Relaxed structures from a DFT study of Cd on In's site in free-standing monolayer InSe

They can include metastable forms and reference structures, such as a clean host or a free molecule. Learned potentials proposed many of the starting structures, and made any amorphous part.

A slab (CdIn71Se72, charge +2, net moment 1 μB), relaxed in r2SCAN+rVV10:
144
Lattice="24.0428 0 0 -12.0214 20.8217 0 0 0 21" pbc="T T F"
Se 4.015 2.318 7.788
Se 8.009 2.309 7.782
Se 12.023 2.305 7.781
Se 16.031 2.31 7.782
Se 20.024 2.318 7.79
Se -0.001 2.495 7.801
Se -2.011 5.778 7.809
Se 2.008 5.778 7.806
Se 6.003 5.782 7.785
Se 10.013 5.78 7.811
Se 14.033 5.78 7.795
Se 18.031 5.781 7.775
Se -4.017 9.248 7.776
Se 0.004 9.234 7.803
Se 4.01 9.252 7.76
Se 8.006 9.26 7.787
Se 12.023 9.262 7.798
Se 16.028 9.253 7.763
Se -6.022 12.718 7.777
Se -2.01 12.719 7.843
Se 2.017 12.719 7.808
Se 6.012 12.723 7.761
Se 10.016 12.729 7.784
Se 14.021 12.724 7.775
Se -8.024 16.192 7.808
Se -4.023 16.208 7.807
Se 0.003 16.208 7.813
Se 4.021 16.202 7.789
Se 8.018 16.191 7.809
Se 12.019 16.182 7.79
Se -9.862 19.574 7.8
Se 9.858 19.573 7.803
Se -6.014 19.673 7.805
Se -2.003 19.67 7.761
Se 2.003 19.667 7.762
Se 6.01 19.669 7.808
In 24.04 0 8.105
In 12.029 6.943 9.046
In 8.037 -0.001 9.064
In 16.004 0.001 9.065
In 4.096 0.066 9.14
In 19.941 0.066 9.141
In 2.106 3.515 9.141
In 6.033 3.482 9.072
In 10.02 3.451 9.052
In 14.025 3.46 9.053
In 18.005 3.486 9.072
In 21.934 3.512 9.141
In 0 6.926 9.087
In 8 6.95 9.053
In 20.015 6.946 9.066
In 4.016 6.962 9.065
In 16.038 6.951 9.054
In -2.012 10.376 9.057
In 2.019 10.392 9.059
In 5.998 10.42 9.053
In 10.01 10.416 9.054
In 14.04 10.413 9.055
In 18.021 10.403 9.053
In -4.041 13.888 9.056
In 0.017 13.888 9.052
In 4.033 13.887 9.059
In 8.001 13.859 9.065
In 12.022 13.85 9.073
In 16.023 13.861 9.065
In 10.027 17.236 9.142
In 14.007 17.24 9.141
In -6.026 17.36 9.086
In -2.011 17.376 9.058
In 2.024 17.372 9.059
In 6.012 17.352 9.087
In 0.002 20.81 9.052
In 8.041 -0.002 11.849
In 10.02 3.452 11.841
In 14.025 3.46 11.841
In 8 6.949 11.842
In 12.029 6.943 11.839
In 16.037 6.95 11.841
In -2.014 10.378 11.848
In 2.02 10.394 11.846
In 5.998 10.419 11.839
In 10.011 10.416 11.842
In 14.039 10.414 11.841
In 18.021 10.403 11.84
In -4.039 13.886 11.848
In 0.017 13.888 11.847
In 4.031 13.885 11.846
In -2.009 17.375 11.846
In 2.022 17.371 11.846
In 0.002 20.811 11.839
In 4.049 0.022 11.919
In 16 0 11.85
In 19.988 0.02 11.92
In 2.043 3.496 11.92
In 6.021 3.475 11.863
In 18.017 3.479 11.864
In 21.997 3.494 11.92
In 0 6.931 11.871
In 4.017 6.966 11.85
In 20.014 6.95 11.85
In 7.998 13.856 11.851
In 12.022 13.864 11.865
In 16.026 13.858 11.85
In 6.008 17.35 11.871
In 10.011 17.3 11.921
In 14.024 17.303 11.92
In -6.021 17.357 11.87
Cd 12.018 20.819 12.897
Se 8.021 2.311 13.125
Se 12.023 2.305 13.109
Se 16.02 2.312 13.126
Se -2.029 5.823 13.145
Se 2.026 5.823 13.147
Se 6.01 5.79 13.123
Se 10.016 5.782 13.078
Se 14.029 5.782 13.094
Se 18.023 5.79 13.133
Se -4.023 9.258 13.126
Se 0.004 9.257 13.115
Se 4.016 9.263 13.141
Se 8.007 9.259 13.105
Se 12.023 9.258 13.093
Se 16.027 9.253 13.128
Se -6.015 12.708 13.124
Se -2.008 12.721 13.058
Se 2.014 12.72 13.093
Se 6.005 12.712 13.141
Se 10.012 12.718 13.126
Se 14.025 12.713 13.134
Se -7.993 16.153 13.145
Se -4.003 16.196 13.11
Se 0.002 16.205 13.088
Se 4 16.19 13.128
Se 7.987 16.152 13.145
Se -5.965 19.666 13.146
Se -1.991 19.67 13.139
Se 1.99 19.667 13.139
Se 5.96 19.663 13.145
Se 4.032 2.328 13.183
Se 20.007 2.328 13.183
Se -0.001 2.526 13.24
Se 12.02 16.163 13.183
Se -9.833 19.558 13.24
Se 9.829 19.556 13.24

A slab (CdIn71Se72, charge +1), relaxed in r2SCAN+rVV10:
144
Lattice="24.0428 0 0 -12.0214 20.8217 0 0 0 21" pbc="T T F"
Se 4.019 2.32 7.802
Se 8.015 2.314 7.791
Se 12.017 2.311 7.777
Se 16.02 2.315 7.78
Se 20.021 2.323 7.786
Se -0.001 2.493 7.812
Se -2.009 5.786 7.811
Se 2.005 5.784 7.818
Se 6.011 5.784 7.791
Se 10.015 5.782 7.778
Se 14.019 5.783 7.773
Se 18.026 5.787 7.78
Se -0.002 9.246 7.789
Se 12.018 9.248 7.771
Se -4.007 9.259 7.771
Se 4.002 9.256 7.775
Se 8.01 9.251 7.776
Se 16.027 9.252 7.771
Se -6.006 12.721 7.769
Se -2.005 12.723 7.779
Se 1.999 12.721 7.779
Se 6 12.717 7.768
Se 10.015 12.716 7.776
Se 14.025 12.716 7.776
Se -8.015 16.188 7.808
Se -4.014 16.196 7.787
Se -0.004 16.192 7.779
Se 4.007 16.195 7.781
Se 8.01 16.185 7.799
Se 12.021 16.177 7.783
Se -9.863 19.574 7.807
Se 9.857 19.572 7.795
Se -6.009 19.667 7.816
Se -2.004 19.66 7.776
Se 1.993 19.659 7.77
Se 6.001 19.667 7.801
In 12.016 20.818 8.113
In 18.029 10.409 9.049
In 8.043 0.004 9.07
In 12.018 -0.001 9.054
In 15.992 0.003 9.058
In 4.103 0.063 9.145
In 19.931 0.066 9.128
In 2.11 3.522 9.148
In 6.043 3.489 9.082
In 10.026 3.476 9.062
In 14.011 3.476 9.055
In 17.995 3.49 9.067
In 21.927 3.523 9.139
In 8.023 6.945 9.061
In 12.019 6.939 9.054
In 16.014 6.945 9.053
In -0.003 6.954 9.09
In 4.024 6.963 9.071
In 20.013 6.964 9.062
In -2.007 10.413 9.059
In 2.002 10.413 9.061
In 6.008 10.408 9.053
In 10.016 10.396 9.052
In 14.021 10.396 9.051
In 7.999 13.847 9.055
In 12.02 13.838 9.063
In 16.038 13.849 9.059
In -4.007 13.876 9.057
In -0.003 13.879 9.056
In 4.002 13.876 9.055
In 10.022 17.228 9.125
In 14.015 17.229 9.135
In -6 17.341 9.087
In -2.003 17.349 9.06
In 1.996 17.349 9.056
In 5.995 17.342 9.075
In 12.019 0 11.84
In 15.99 0.002 11.842
In 10.026 3.477 11.847
In 14.012 3.477 11.84
In 8.024 6.944 11.846
In 12.019 6.939 11.84
In 16.013 6.944 11.838
In 20.012 6.968 11.846
In -2.008 10.416 11.844
In 2.004 10.416 11.846
In 6.01 10.409 11.838
In 10.017 10.396 11.838
In 14.02 10.396 11.836
In 18.028 10.409 11.835
In 7.997 13.846 11.839
In 16.04 13.846 11.843
In -4.005 13.874 11.843
In -0.002 13.88 11.841
In 4.001 13.875 11.841
In -1.999 17.349 11.846
In 1.995 17.349 11.842
In 4.058 0.021 11.924
In 8.048 0.003 11.854
In 19.98 0.021 11.906
In 2.046 3.505 11.926
In 6.032 3.483 11.872
In 18.006 3.483 11.857
In 21.993 3.505 11.917
In -0.003 6.959 11.873
In 4.026 6.968 11.855
In 12.02 13.853 11.853
In -5.996 17.34 11.87
In 5.992 17.34 11.858
In 10.007 17.293 11.903
In 14.03 17.294 11.913
Cd 12.019 20.819 12.874
Se 8.029 2.315 13.132
Se 12.021 2.311 13.12
Se 16.012 2.314 13.12
Se -2.031 5.83 13.139
Se 2.023 5.832 13.146
Se 6.019 5.796 13.132
Se 10.021 5.786 13.125
Se 14.019 5.785 13.12
Se 18.019 5.794 13.121
Se 12.019 9.249 13.118
Se -4.015 9.269 13.125
Se -0.003 9.272 13.13
Se 4.01 9.271 13.13
Se 8.012 9.256 13.118
Se 16.026 9.253 13.114
Se -6.003 12.711 13.123
Se -2.003 12.725 13.12
Se 2 12.727 13.12
Se 5.998 12.713 13.123
Se 10.01 12.71 13.116
Se 14.027 12.708 13.118
Se -7.988 16.148 13.135
Se 7.982 16.15 13.127
Se -3.994 16.183 13.129
Se -0.001 16.19 13.12
Se 3.992 16.186 13.122
Se -5.96 19.658 13.143
Se -1.988 19.659 13.13
Se 1.987 19.659 13.125
Se 5.957 19.659 13.129
Se 4.034 2.329 13.185
Se 20.002 2.328 13.171
Se -0.004 2.523 13.232
Se 12.016 16.159 13.167
Se -9.837 19.555 13.231
Se 9.83 19.556 13.216

A slab (CdIn71Se72, net moment 1 μB), relaxed in r2SCAN+rVV10:
144
Lattice="24.0428 0 0 -12.0214 20.8217 0 0 0 21" pbc="T T F"
Se 4.01 2.314 7.832
Se 8.015 2.313 7.822
Se 12.022 2.314 7.812
Se 16.029 2.313 7.822
Se 20.034 2.315 7.832
Se -2.003 5.79 7.822
Se 2.004 5.79 7.823
Se 6.01 5.784 7.822
Se 10.018 5.784 7.812
Se 14.026 5.784 7.812
Se 18.034 5.785 7.822
Se -4.006 9.257 7.814
Se 0 9.25 7.827
Se 4.007 9.257 7.814
Se 8.015 9.254 7.812
Se 12.022 9.255 7.812
Se 16.029 9.254 7.812
Se -6.008 12.724 7.814
Se -2.002 12.725 7.816
Se 2.004 12.725 7.816
Se 6.009 12.723 7.814
Se 10.018 12.726 7.822
Se 14.026 12.725 7.822
Se -8.009 16.192 7.823
Se -4.01 16.197 7.827
Se 0 16.194 7.816
Se 4.011 16.197 7.827
Se 8.008 16.191 7.821
Se 12.023 16.192 7.831
Se -6.005 19.662 7.823
Se -2.001 19.664 7.814
Se 2.002 19.664 7.814
Se 6.005 19.662 7.822
Se 0.001 2.329 7.949
Se -10.004 19.658 7.948
Se 10.005 19.658 7.951
In 4.064 0.023 9.145
In 8.023 -0.002 9.096
In 12.022 0.002 9.089
In 16.02 -0.002 9.097
In 19.979 0.023 9.144
In 2.053 3.508 9.144
In 6.018 3.475 9.103
In 10.022 3.472 9.09
In 14.023 3.472 9.09
In 18.026 3.475 9.103
In 21.991 3.508 9.144
In -4.009 6.949 9.097
In 0 6.94 9.109
In 4.01 6.95 9.096
In 8.018 6.943 9.09
In 12.022 6.941 9.087
In 16.026 6.943 9.09
In -6.012 10.411 9.089
In -2.005 10.413 9.094
In 2.006 10.413 9.094
In 6.012 10.411 9.089
In 10.019 10.408 9.09
In 14.025 10.408 9.09
In -8.008 13.875 9.096
In -4.006 13.879 9.094
In 0.001 13.882 9.092
In 4.007 13.879 9.094
In 8.008 13.875 9.097
In 12.022 13.873 9.103
In 10.01 17.29 9.141
In 14.034 17.292 9.145
In -6.011 17.352 9.11
In -2.001 17.352 9.094
In 2.001 17.352 9.094
In 6.012 17.353 9.11
In 0.001 0.001 9.162
In 4.05 0.005 11.922
In 12.022 0.002 11.873
In 19.994 0.005 11.921
In 2.029 3.505 11.921
In 6.015 3.473 11.889
In 10.022 3.473 11.875
In 14.022 3.473 11.875
In 18.03 3.472 11.89
In 22.015 3.505 11.921
In 0 6.944 11.897
In 8.019 6.943 11.874
In 12.022 6.941 11.872
In 16.025 6.943 11.875
In -4.011 6.955 11.882
In 4.012 6.955 11.882
In -6.012 10.41 11.873
In -2.005 10.415 11.879
In 2.006 10.415 11.879
In 6.013 10.41 11.873
In 10.019 10.407 11.875
In 14.025 10.407 11.875
In -8.004 13.871 11.882
In -4.004 13.878 11.879
In 0.001 13.882 11.877
In 4.006 13.878 11.879
In 8.005 13.871 11.883
In 12.022 13.878 11.889
In 10.001 17.312 11.918
In 14.042 17.314 11.922
In -6.008 17.35 11.897
In -1.999 17.352 11.879
In 2 17.352 11.879
In 6.01 17.35 11.897
In -3.992 20.819 11.882
In 3.994 20.819 11.883
Cd 0.001 0 12.07
Se 0.001 2.394 13.135
Se -9.947 19.625 13.137
Se 9.948 19.624 13.133
Se 4.024 2.324 13.188
Se 8.024 2.314 13.153
Se 12.022 2.315 13.151
Se 16.02 2.314 13.153
Se 20.02 2.323 13.188
Se -2.017 5.823 13.182
Se 2.018 5.823 13.182
Se 6.016 5.792 13.153
Se 10.021 5.785 13.15
Se 14.023 5.785 13.151
Se 18.028 5.792 13.153
Se -4.011 9.266 13.156
Se 0.001 9.266 13.154
Se 4.012 9.265 13.156
Se 8.015 9.254 13.15
Se 12.022 9.252 13.151
Se 16.029 9.254 13.151
Se -6.003 12.716 13.156
Se -2.001 12.726 13.155
Se 2.002 12.726 13.155
Se 6.004 12.715 13.156
Se 10.014 12.717 13.153
Se 14.03 12.717 13.153
Se -7.987 16.163 13.182
Se -3.997 16.189 13.155
Se 0 16.192 13.155
Se 3.998 16.19 13.154
Se 7.989 16.164 13.183
Se 12.021 16.177 13.188
Se -5.969 19.658 13.182
Se -1.991 19.664 13.156
Se 1.992 19.664 13.156
Se 5.971 19.658 13.183

A slab (CdIn71Se72, charge +1), relaxed in HSE06:
144
Lattice="24.2335 0 0 -12.1167 20.9868 0 0 0 21" pbc="T T F"
Se 4.051 2.339 7.796
Se 8.082 2.334 7.776
Se 12.117 2.331 7.768
Se 16.151 2.334 7.776
Se 20.182 2.339 7.795
Se 0 2.505 7.773
Se -2.024 5.825 7.808
Se 2.023 5.825 7.808
Se 6.062 5.832 7.776
Se 10.099 5.83 7.766
Se 14.135 5.83 7.766
Se 18.171 5.832 7.776
Se -4.038 9.331 7.766
Se -0.001 9.32 7.779
Se 4.037 9.331 7.766
Se 8.077 9.327 7.768
Se 12.117 9.325 7.767
Se 16.156 9.327 7.768
Se -6.055 12.824 7.767
Se -2.02 12.825 7.773
Se 2.019 12.825 7.773
Se 6.054 12.824 7.766
Se 10.097 12.82 7.776
Se 14.137 12.82 7.776
Se -8.084 16.321 7.809
Se -4.046 16.326 7.78
Se 0 16.323 7.773
Se 4.045 16.326 7.78
Se 8.083 16.321 7.809
Se 12.117 16.309 7.797
Se -9.948 19.734 7.773
Se 9.946 19.734 7.772
Se -6.06 19.826 7.809
Se -2.017 19.817 7.767
Se 2.016 19.817 7.766
Se 6.059 19.826 7.809
In -0.001 -0.001 8.023
In 8.107 0.006 9.036
In 12.116 0 9.024
In 16.125 0.006 9.036
In 6.095 3.519 9.045
In 10.107 3.505 9.027
In 14.126 3.505 9.027
In 18.137 3.519 9.045
In 4.059 7.017 9.036
In 8.089 7 9.027
In 12.117 6.995 9.024
In 16.144 7 9.027
In 20.174 7.018 9.036
In -6.059 10.493 9.025
In -2.021 10.496 9.03
In 2.02 10.495 9.03
In 6.059 10.492 9.024
In 10.098 10.48 9.027
In 14.135 10.48 9.027
In 12.117 13.947 9.045
In -4.037 13.988 9.03
In 0 13.991 9.028
In 4.037 13.988 9.03
In 8.069 13.961 9.036
In 16.165 13.962 9.037
In -2.017 17.488 9.03
In 2.016 17.488 9.03
In 4.125 0.062 9.114
In 20.108 0.061 9.113
In 2.116 3.541 9.114
In 22.117 3.542 9.113
In -0.001 7.008 9.057
In 10.107 17.384 9.114
In 14.126 17.383 9.115
In -6.047 17.482 9.057
In 6.047 17.482 9.057
In 8.111 0.004 11.835
In 12.116 0.001 11.825
In 16.121 0.005 11.834
In 6.082 3.511 11.849
In 10.106 3.505 11.827
In 14.127 3.505 11.827
In 18.151 3.512 11.848
In 4.059 7.022 11.834
In 8.089 6.999 11.827
In 12.117 6.995 11.824
In 16.144 6.999 11.827
In 20.173 7.022 11.834
In -6.059 10.492 11.825
In -2.022 10.498 11.83
In 2.021 10.498 11.83
In 6.059 10.492 11.824
In 10.099 10.481 11.827
In 14.134 10.481 11.828
In -4.035 13.986 11.831
In 0 13.991 11.827
In 4.035 13.986 11.83
In 8.065 13.959 11.834
In 12.117 13.962 11.849
In 16.168 13.959 11.835
In -2.014 17.487 11.83
In 2.013 17.487 11.83
In 4.077 0.014 11.91
In 20.156 0.015 11.909
In 2.052 3.524 11.91
In 22.182 3.525 11.91
In 0 7.015 11.853
In 10.09 17.449 11.911
In 14.143 17.449 11.911
In -6.041 17.478 11.854
In 6.04 17.479 11.853
Cd -0.001 0.001 12.985
Se 4.067 2.348 13.136
Se 8.093 2.334 13.09
Se 12.116 2.331 13.081
Se 16.14 2.335 13.09
Se 20.166 2.348 13.136
Se 6.068 5.841 13.09
Se 10.101 5.832 13.084
Se 14.132 5.832 13.084
Se 18.165 5.841 13.09
Se -2.041 5.874 13.1
Se 2.041 5.873 13.1
Se -4.043 9.342 13.091
Se 0 9.343 13.093
Se 4.043 9.341 13.09
Se 8.077 9.327 13.081
Se 12.117 9.322 13.084
Se 16.156 9.327 13.081
Se -6.048 12.814 13.091
Se -2.017 12.826 13.085
Se 2.017 12.826 13.084
Se 6.048 12.814 13.09
Se 10.092 12.81 13.09
Se 14.141 12.81 13.09
Se -8.051 16.282 13.1
Se -4.025 16.314 13.093
Se 0 16.32 13.084
Se 4.024 16.314 13.093
Se 8.05 16.282 13.099
Se 12.117 16.29 13.135
Se -6.01 19.817 13.1
Se -2.005 19.817 13.09
Se 2.004 19.817 13.09
Se 6.009 19.817 13.099
Se 0 2.552 13.233
Se -9.909 19.712 13.234
Se 9.907 19.712 13.233

A slab (CdIn71Se72, net moment 1 μB), relaxed in HSE06:
144
Lattice="24.2335 0 0 -12.1167 20.9868 0 0 0 21" pbc="T T F"
Se 4.04 2.332 7.847
Se 8.077 2.331 7.836
Se 12.117 2.332 7.825
Se 16.156 2.331 7.835
Se 20.194 2.333 7.847
Se -2.02 5.834 7.839
Se 2.02 5.834 7.838
Se 6.057 5.829 7.836
Se 10.097 5.83 7.826
Se 14.136 5.83 7.826
Se 18.176 5.83 7.835
Se -4.039 9.33 7.827
Se 0 9.323 7.839
Se 4.039 9.33 7.827
Se 8.078 9.327 7.826
Se 12.117 9.328 7.826
Se 16.155 9.327 7.826
Se -6.056 12.824 7.828
Se -2.019 12.825 7.83
Se 2.019 12.825 7.829
Se 6.056 12.824 7.827
Se 10.097 12.826 7.835
Se 14.136 12.826 7.835
Se -8.074 16.321 7.839
Se -4.043 16.325 7.84
Se 0 16.323 7.829
Se 4.042 16.325 7.839
Se 8.073 16.32 7.838
Se 12.117 16.322 7.846
Se -6.055 19.819 7.84
Se -2.018 19.819 7.827
Se 2.017 19.819 7.827
Se 6.054 19.819 7.838
Se 0 2.355 7.946
Se -10.077 19.809 7.947
Se 10.077 19.809 7.945
In 0 0.001 9.106
In 4.091 0.023 9.141
In 8.086 -0.001 9.089
In 12.117 0.002 9.08
In 16.147 -0.002 9.087
In 20.143 0.022 9.139
In 2.065 3.532 9.14
In 6.064 3.501 9.097
In 10.1 3.499 9.082
In 14.134 3.499 9.082
In 18.169 3.501 9.095
In 22.168 3.532 9.14
In -4.042 7.003 9.088
In 0 6.995 9.101
In 4.042 7.003 9.088
In 8.08 6.997 9.082
In 12.117 6.996 9.08
In 16.153 6.997 9.082
In -6.06 10.492 9.081
In -2.021 10.495 9.086
In 2.021 10.495 9.085
In 6.06 10.493 9.081
In 10.098 10.491 9.083
In 14.136 10.491 9.082
In -8.073 13.985 9.088
In -4.038 13.989 9.086
In 0 13.991 9.084
In 4.038 13.989 9.085
In 8.072 13.985 9.088
In 12.117 13.985 9.094
In 10.09 17.432 9.138
In 14.142 17.433 9.139
In -6.059 17.489 9.102
In -2.018 17.49 9.085
In 2.017 17.49 9.085
In 6.059 17.49 9.1
In 4.079 0.003 11.932
In 8.094 -0.002 11.888
In 12.117 0.002 11.879
In 16.141 -0.002 11.886
In 20.156 0.002 11.93
In -2.039 3.53 11.93
In 2.041 3.53 11.93
In 6.06 3.499 11.897
In 10.1 3.5 11.881
In 14.133 3.5 11.881
In 18.173 3.499 11.896
In -4.045 7.01 11.888
In 0 7 11.903
In 4.045 7.01 11.887
In 8.082 6.997 11.881
In 12.117 6.996 11.879
In 16.152 6.997 11.881
In -6.06 10.492 11.879
In -2.022 10.497 11.885
In 2.022 10.497 11.884
In 6.06 10.492 11.879
In 10.098 10.49 11.881
In 14.136 10.49 11.881
In -8.069 13.979 11.887
In -4.037 13.987 11.885
In 0 13.991 11.883
In 4.037 13.987 11.884
In 8.069 13.979 11.887
In 12.117 13.989 11.895
In -10.078 17.454 11.929
In -6.054 17.487 11.903
In -2.015 17.489 11.884
In 2.015 17.489 11.884
In 6.054 17.486 11.902
In 10.079 17.456 11.929
Cd -12.116 20.984 12.174
Se 8.087 2.333 13.138
Se 12.117 2.333 13.135
Se 16.147 2.332 13.138
Se 0.001 2.432 13.148
Se 6.063 5.837 13.138
Se 10.1 5.831 13.135
Se 14.134 5.831 13.135
Se 18.17 5.837 13.138
Se -4.043 9.338 13.14
Se 0 9.34 13.139
Se 4.043 9.339 13.14
Se 8.079 9.327 13.135
Se 12.117 9.325 13.135
Se 16.155 9.327 13.135
Se -6.051 12.816 13.14
Se -2.017 12.826 13.139
Se 2.017 12.827 13.139
Se 6.051 12.816 13.14
Se 10.094 12.818 13.138
Se 14.14 12.818 13.138
Se -4.028 16.317 13.14
Se 0 16.321 13.139
Se 4.028 16.317 13.139
Se -10.008 19.77 13.149
Se -2.007 19.819 13.141
Se 2.008 19.82 13.14
Se 4.054 2.341 13.175
Se 20.18 2.341 13.172
Se -2.034 5.87 13.165
Se 2.034 5.871 13.165
Se -8.05 16.29 13.165
Se 8.05 16.29 13.164
Se 12.117 16.306 13.171
Se -6.015 19.813 13.166
Se 6.016 19.813 13.164
Se 10.009 19.77 13.15

A slab (CdIn71Se72, charge -1), relaxed in r2SCAN+rVV10:
144
Lattice="24.0428 0 0 -12.0214 20.8217 0 0 0 21" pbc="T T F"
Se -0.001 2.293 7.776
Se 3.988 2.304 7.817
Se 8.006 2.314 7.78
Se 12.021 2.314 7.779
Se 16.035 2.314 7.782
Se 20.052 2.304 7.817
Se -2.002 5.77 7.801
Se 2 5.771 7.799
Se 6.006 5.778 7.781
Se 10.016 5.783 7.777
Se 14.025 5.783 7.777
Se 18.035 5.778 7.781
Se -0.001 9.249 7.783
Se -4.007 9.251 7.779
Se 4.005 9.251 7.779
Se 8.014 9.254 7.779
Se 12.02 9.256 7.777
Se 16.027 9.254 7.779
Se -6.014 12.727 7.779
Se -2.006 12.724 7.781
Se 2.004 12.724 7.781
Se 6.013 12.727 7.779
Se 10.021 12.731 7.782
Se 14.02 12.73 7.78
Se -8.026 16.204 7.8
Se -4.013 16.197 7.783
Se -0.001 16.196 7.781
Se 4.011 16.198 7.785
Se 8.023 16.204 7.8
Se 12.02 16.214 7.817
Se -10.036 19.675 7.772
Se -6.025 19.669 7.8
Se -2.008 19.666 7.779
Se 2.006 19.666 7.779
Se 6.023 19.669 7.8
Se 10.034 19.676 7.777
In 12.021 6.941 9.049
In 8.003 -0.001 9.058
In 16.038 -0.001 9.059
In -1.965 3.444 9.091
In 1.962 3.445 9.09
In 5.994 3.461 9.064
In 10.01 3.466 9.051
In 14.03 3.467 9.052
In 18.048 3.462 9.065
In -4.002 6.933 9.059
In -0.001 6.932 9.069
In 4 6.932 9.058
In 8.006 6.937 9.051
In 16.034 6.937 9.052
In -6.009 10.413 9.051
In -2.004 10.407 9.055
In 2.002 10.407 9.055
In 6.007 10.412 9.051
In 10.017 10.418 9.052
In 14.024 10.419 9.052
In -8.02 13.89 9.058
In -4.012 13.884 9.055
In -0.001 13.881 9.053
In 4.01 13.884 9.055
In 8.017 13.891 9.059
In 12.021 13.899 9.065
In -10.022 17.401 9.09
In -6.019 17.356 9.068
In -2.009 17.353 9.055
In 2.007 17.354 9.055
In 6.018 17.356 9.07
In 10.019 17.399 9.09
In -8.06 20.799 9.09
In -0.001 20.819 9.051
In 8.056 20.8 9.091
In 0.001 0 9.208
In 8.009 -0.001 11.84
In 12.021 -0.002 11.835
In 16.033 -0.002 11.842
In 5.993 3.461 11.846
In 10.011 3.468 11.836
In 14.03 3.468 11.836
In 18.048 3.461 11.847
In -4.004 6.937 11.841
In 4.002 6.937 11.841
In 8.008 6.937 11.836
In 12.021 6.941 11.833
In 16.033 6.937 11.836
In -6.009 10.412 11.835
In -2.004 10.408 11.84
In 2.002 10.408 11.839
In 6.008 10.412 11.835
In 10.017 10.417 11.836
In 14.023 10.418 11.836
In -8.016 13.886 11.841
In -4.01 13.883 11.839
In -0.001 13.882 11.838
In 4.009 13.883 11.84
In 8.015 13.887 11.842
In 12.021 13.901 11.847
In -2.007 17.353 11.839
In 2.005 17.353 11.84
Cd 0.002 -0.001 11.943
In -1.949 3.44 11.882
In 1.947 3.441 11.881
In 0 6.934 11.854
In -10.017 17.415 11.881
In -6.017 17.355 11.854
In 6.016 17.355 11.856
In 10.015 17.414 11.881
In -8.068 20.789 11.881
In 8.067 20.789 11.882
Se 4.003 2.312 13.119
Se 8.015 2.315 13.116
Se 12.02 2.315 13.107
Se 16.026 2.315 13.115
Se 20.038 2.312 13.121
Se -2.013 5.797 13.12
Se 2.012 5.798 13.121
Se 6.012 5.785 13.116
Se 10.018 5.785 13.108
Se 14.023 5.785 13.109
Se 18.029 5.785 13.116
Se -4.011 9.258 13.113
Se -0.001 9.262 13.118
Se 4.009 9.258 13.113
Se 8.014 9.254 13.107
Se 12.021 9.253 13.108
Se 16.027 9.254 13.107
Se -6.01 12.72 13.113
Se -2.004 12.725 13.111
Se 2.002 12.725 13.112
Se 6.008 12.72 13.113
Se 10.018 12.723 13.116
Se 14.024 12.723 13.116
Se -8.008 16.18 13.119
Se -4.002 16.191 13.118
Se -0.001 16.195 13.112
Se 4 16.191 13.118
Se 8.007 16.18 13.122
Se 12.021 16.199 13.12
Se -5.995 19.667 13.12
Se -2 19.666 13.113
Se 1.998 19.666 13.114
Se 5.994 19.666 13.122
Se 0 2.362 13.227
Se -9.975 19.64 13.228
Se 9.975 19.641 13.226
